Relaxed crystal structures

LaLuCuSbTe2 (Cmcm), relaxed in r2SCAN+rVV10:
{"group": "Cmcm", "cell": {"a": 4.32, "b": 13.891, "c": 10.948}, "sites": [["La", "4c", 0, 0.2543, 0.25], ["Cu", "4c", 0, 0.5219, 0.25], ["Lu", "4a", 0, 0, 0], ["Sb", "4c", 0, 0.9197, 0.25], ["Te", "8f", 0, 0.3548, 0.5637]]}

AgCuThTe3 (Cmcm), relaxed in r2SCAN+rVV10:
{"group": "Cmcm", "cell": {"a": 4.294, "b": 14.622, "c": 10.072}, "sites": [["Th", "4c", 0, 0.2566, 0.25], ["Cu", "4c", 0, 0.5278, 0.25], ["Ag", "4a", 0, 0, 0], ["Te", "4c", 0, 0.921, 0.25], ["Te", "8f", 0, 0.3442, 0.5648]]}

AcCuSnSe3 (Cmcm), relaxed in r2SCAN+rVV10:
{"group": "Cmcm", "cell": {"a": 4.189, "b": 13.348, "c": 10.89}, "sites": [["Ac", "4c", 0, 0.2518, 0.25], ["Cu", "4c", 0, 0.5325, 0.25], ["Sn", "4a", 0, 0, 0], ["Se", "4c", 0, 0.9258, 0.25], ["Se", "8f", 0, 0.3512, 0.5726]]}

CuAuThTe3 (Cmcm), relaxed in r2SCAN+rVV10:
{"group": "Cmcm", "cell": {"a": 4.318, "b": 15.491, "c": 9.56}, "sites": [["Th", "4c", 0, 0.2587, 0.25], ["Cu", "4c", 0, 0.5307, 0.25], ["Au", "4a", 0, 0, 0], ["Te", "4c", 0, 0.9242, 0.25], ["Te", "8f", 0, 0.3404, 0.5644]]}

Cu2ThTe3 (Cmcm), relaxed in r2SCAN+rVV10:
{"group": "Cmcm", "cell": {"a": 4.314, "b": 14.52, "c": 9.633}, "sites": [["Th", "4c", 0, 0.2558, 0.25], ["Cu", "4c", 0, 0.5244, 0.25], ["Cu", "4a", 0, 0, 0], ["Te", "4c", 0, 0.9265, 0.25], ["Te", "8f", 0, 0.3477, 0.5601]]}

LaCuGeTe3 (Cmcm), relaxed in r2SCAN+rVV10:
{"group": "Cmcm", "cell": {"a": 4.304, "b": 13.753, "c": 10.917}, "sites": [["La", "4c", 0, 0.2468, 0.25], ["Cu", "4c", 0, 0.5317, 0.25], ["Ge", "4a", 0, 0, 0], ["Te", "4c", 0, 0.9234, 0.25], ["Te", "8f", 0, 0.3554, 0.5587]]}

LaCuGeTe2Se (Cmcm), relaxed in r2SCAN+rVV10:
{"group": "Cmcm", "cell": {"a": 4.215, "b": 13.694, "c": 10.489}, "sites": [["La", "4c", 0, 0.2649, 0.25], ["Cu", "4c", 0, 0.5218, 0.25], ["Ge", "4a", 0, 0, 0], ["Se", "4c", 0, 0.9263, 0.25], ["Te", "8f", 0, 0.3545, 0.56]]}

TlCuThTe3 (Cmcm), relaxed in PBEsol:
{"group": "Cmcm", "cell": {"a": 4.293, "b": 15.182, "c": 11.33}, "sites": [["Tl", "4c", 0, 0.2462, 0.25], ["Cu", "4c", 0, 0.5288, 0.25], ["Th", "4a", 0, 0, 0], ["Te", "4c", 0, 0.924, 0.25], ["Te", "8f", 0, 0.3623, 0.5701]]}
